Relaxed structures: amorphous In56Sn25W19 oxide

A learned potential made each cell by melting and quenching, and DFT then relaxed it at 0 K.

A cell of the glass, with its volume free (In18O64Sn8W7), relaxed in r2SCAN+rVV10:
97
Lattice="10.9094 0 0 0 10.9094 0 0 0 10.9094" pbc="T T T"
O 8.648 6.933 0.193
Sn 9.078 8.961 0.228
O 2.694 1.086 0.43
O 4.761 2.909 0.488
Sn 2.798 9.911 0.497
O 6.451 5.12 0.595
O 2.484 7.92 0.722
O 2.154 3.811 0.995
In 8.071 0.958 1.213
O 10.798 2.29 1.173
O 9.235 4.893 1.433
In 4.164 6.899 1.417
W 3.217 2.441 1.463
O 7.57 9.701 1.45
O 4.563 9.952 1.549
Sn 0.191 4.243 1.832
In 7.809 6.423 2.014
O 7.457 2.596 2.054
Sn 5.963 3.822 2.137
In 0.846 7.89 2.098
O 9.8 8.629 2.13
O 1.507 10.098 2.144
O 4.117 5.069 2.553
O 1.218 5.854 2.614
O 5.887 7.393 2.557
In 0.346 1.064 2.789
O 4.681 2.413 2.816
O 9.329 0.202 2.864
O 2.371 1.896 3.023
O 7.053 4.954 3.398
O 3.313 7.819 3.385
In 5.153 9.266 3.38
O 10.826 3.379 3.628
W 8.597 9.5 3.581
O 8.147 7.661 3.728
O 6.993 10.184 3.933
Sn 2.877 5.924 4.008
O 0.857 8.086 4.275
In 2.106 9.669 4.311
In 4.142 1.646 4.64
In 6.346 6.478 4.567
O 3.909 10.546 4.578
O 0.685 0.294 4.689
O 6.271 1.958 5.062
O 9.408 9.547 5.19
Sn 10.847 4.385 5.343
O 4.474 5.872 5.289
O 5.541 8.392 5.257
O 1.709 5.269 5.411
O 8.881 1.317 5.738
O 9.907 6.097 5.827
O 3.62 2.993 6.009
In 10.63 7.992 5.971
O 9.004 3.775 6.147
W 7.532 2.5 6.178
Sn 10.806 0.955 6.375
O 0.576 2.872 6.482
O 6.676 4.208 6.524
O 7.214 7.061 6.473
In 4.627 4.655 6.929
W 5.798 8.322 7.038
O 1.808 0.743 7.093
O 1.261 9.061 7.146
In 8.392 5.543 7.238
O 4.116 8.852 7.36
O 6.692 9.798 7.408
Sn 2.347 2.638 7.58
O 7.136 1.815 7.826
O 2.86 4.531 8.001
O 9.978 8.177 8.064
O 9.997 0.688 8.19
O 5.384 6.72 8.194
In 3.125 10.477 8.179
O 3.919 1.539 8.397
In 8.083 0.023 8.711
O 10.029 5.452 8.737
O 5.427 4.165 8.949
O 1.656 6.94 8.915
W 0.699 8.408 8.857
O 7.569 5.603 9.24
O 1.274 2.881 9.303
In 5.503 2.165 9.498
O 1.587 9.979 9.616
O 7.73 9.129 9.662
In 1.954 4.961 9.789
W 5.672 5.825 9.865
O 4.18 9.977 9.909
In 10.626 1.787 10.016
O 8.992 3.359 10.149
O 6.735 0.75 10.322
W 9.196 5.153 10.313
O 3.913 5.621 10.502
O 10.884 8.333 10.599
O 9.462 0.145 10.74
O 5.657 7.491 10.709
O 0.207 5.195 10.888
In 5.98 9.623 10.858

A cell of the glass, with its volume free (In18O64Sn8W7), relaxed in r2SCAN+rVV10:
97
Lattice="11.0526 0 0 0 11.0526 0 0 0 11.0526" pbc="T T T"
O 10.667 7.394 0.036
In 5.818 9.201 0.066
O 4.151 10.459 0.124
O 4.383 2.285 0.624
O 7.835 10.555 0.618
O 4.93 7.265 0.715
In 8.741 6.845 0.78
Sn 3.022 0.811 0.972
O 1.092 1.501 1.285
O 1.439 5.392 1.257
O 7.532 3.023 1.503
W 5.628 3.284 1.547
O 7.243 6.156 2.049
O 9.673 5.631 2.186
O 9.16 8.739 2.198
O 6.335 9.376 2.199
O 2.67 10.199 2.229
O 4.773 4.662 2.369
W 8.117 10.133 2.411
Sn 5.388 6.574 2.484
O 0.954 7.74 2.541
O 8.984 0.671 2.763
O 5.593 2.206 2.994
Sn 0.397 5.679 2.99
O 2.914 1.759 3.148
In 8.754 2.718 3.309
W 1.526 9.286 3.266
In 0.716 1.575 3.362
O 10.847 3.525 3.39
O 4.004 7.611 3.475
O 0.26 10.519 3.531
In 8.367 6.09 3.899
O 1.951 5.389 4.209
In 5.47 9.089 4.168
O 5.065 0.008 4.27
O 7.7 4.144 4.265
O 6.512 7.166 4.3
O 7.603 9.922 4.276
W 4.172 1.541 4.532
O 10.359 6.671 4.495
O 2.214 8.986 4.852
In 3.135 6.974 5.332
O 0.612 1.934 5.427
O 8.701 1.897 5.448
O 4.804 2.962 5.404
In 1.156 3.906 5.412
O 3.034 1.03 5.776
In 7.875 0.022 5.94
O 4.761 5.578 6.129
O 8.128 5.972 6.118
O 4.828 8.302 6.081
In 7.904 3.852 6.335
Sn 10.876 6.762 6.408
Sn 6.352 6.887 6.361
O 10.767 4.718 6.597
O 10.443 8.83 6.642
O 6.076 0.35 6.818
O 2.698 3.854 6.766
O 1.732 6.88 6.759
In 10.28 1.857 7.027
O 7.313 8.513 7.222
W 4.374 4.111 7.333
O 0.589 0.124 7.453
O 6.187 3.504 7.522
O 9.072 0.131 7.671
In 5.389 9.564 7.72
In 2.425 1.199 7.865
O 9.008 3.274 8.012
W 10.706 9.775 8.143
O 3.563 10.523 8.089
O 10.012 6.698 8.19
O 4.086 2.39 8.295
O 6.606 6.2 8.303
In 5.905 1.51 8.545
O 0.735 2.542 8.495
In 10.482 4.588 8.784
O 4.102 5.103 8.778
Sn 8.22 7.34 8.758
O 0.985 9.006 9.005
O 9.2 9.163 9.192
O 4.767 8.273 9.319
O 6.425 10.505 9.389
O 1.178 5.546 9.513
In 2.979 9.427 9.71
O 7.493 1.796 9.837
Sn 8.337 11.01 9.751
O 10.326 0.195 9.947
In 5.379 6.256 10.016
O 2.135 0.784 10.13
O 8.756 5.553 10.079
Sn 0.384 1.785 10.401
In 8.101 3.64 10.524
O 7.353 7.789 10.542
O 10.233 3.324 10.666
O 2.46 7.784 10.922
O 6.042 4.344 10.98
W 1.172 6.574 10.96

A cell of the glass, with its volume free (In18O64Sn8W7), relaxed in r2SCAN+rVV10:
97
Lattice="10.9919 0 0 0 10.9919 0 0 0 10.9919" pbc="T T T"
O 2.865 5.055 0.236
O 3.131 0.838 0.364
Sn 6.619 4.656 0.468
O 3.454 8.683 0.734
O 8.888 9.651 0.743
O 0.825 10.073 0.754
Sn 1.237 1.135 0.948
O 8.115 3.501 0.971
O 6.416 6.545 0.963
In 1.038 5.753 1.055
In 4.258 6.762 1.131
Sn 3.825 3.354 1.177
In 4.592 10.412 1.26
O 10.358 1.716 1.367
In 7.242 1.614 1.472
O 6.838 10.477 1.568
O 2.009 2.857 1.745
O 5.156 1.901 1.87
O 5.091 4.683 2.027
O 10.978 7.588 1.964
O 10.792 4.812 2.389
O 2.621 6.252 2.597
Sn 0.868 9.351 2.634
W 8.36 9.523 2.572
O 8.216 7.759 2.704
In 10.113 2.948 2.979
O 1.606 0.252 3.085
O 4.716 7.66 3.057
O 10.009 9.917 3.243
O 8.127 2.046 3.305
O 7.935 5.089 3.319
In 6.274 6.276 3.307
O 4.448 10.489 3.307
In 9.789 6.302 3.377
In 4.857 1.426 3.894
O 1.877 8.395 3.96
O 7.42 10.053 3.985
W 3.076 6.965 4.263
O 10.85 1.53 4.438
O 2.98 2.142 4.525
In 5.586 9.167 4.54
Sn 7.67 3.513 4.603
O 5.662 3.186 4.69
O 4.487 5.659 4.749
W 1.575 1.105 4.889
O 9.647 3.769 4.941
O 6.674 7.44 5.003
O 10.111 6.753 5.327
O 1.975 6.089 5.36
O 3.874 8.297 5.423
O 5.765 0.282 5.482
O 1.975 10.62 5.769
O 7.256 4.87 6.071
O 7.73 2.038 6.193
Sn 5.304 4.552 6.222
In 8.237 6.789 6.176
In 9.862 2.311 6.393
O 1.118 2.133 6.555
O 8.38 8.945 6.626
O 10.046 0.327 6.962
W 6.203 1.203 6.992
In 0.855 6.544 7.058
O 0.187 8.679 7.097
In 3.145 9.407 7.051
O 5.475 2.858 7.43
O 4.457 0.446 7.55
W 9.756 9.649 7.46
O 5.197 8.652 7.612
O 4.876 5.643 7.809
O 9.943 6.098 7.907
O 2.447 7.614 7.922
O 7.131 0.235 8.137
O 7.346 6.756 8.116
O 1.709 4.797 8.178
O 10.073 3.146 8.331
Sn 1.132 2.897 8.442
W 5.786 7.434 8.718
O 2.551 10.198 8.944
O 3.049 2.606 9.033
In 3.593 4.78 9.217
O 9.45 9.552 9.248
Sn 3.767 0.74 9.408
W 9.285 5.545 9.502
O 7.738 4.626 9.611
O 4.393 6.831 9.893
In 2.547 8.317 9.888
O 0.605 1.748 10.038
O 6.513 8.474 9.965
In 7.413 10.337 10.22
O 0.888 7.188 10.41
O 5.347 10.98 10.359
In 9.612 2.501 10.455
O 5.072 3.689 10.53
O 10.494 4.624 10.493
O 9.018 6.943 10.523
O 8.016 1.257 10.558
In 10.415 8.545 10.965
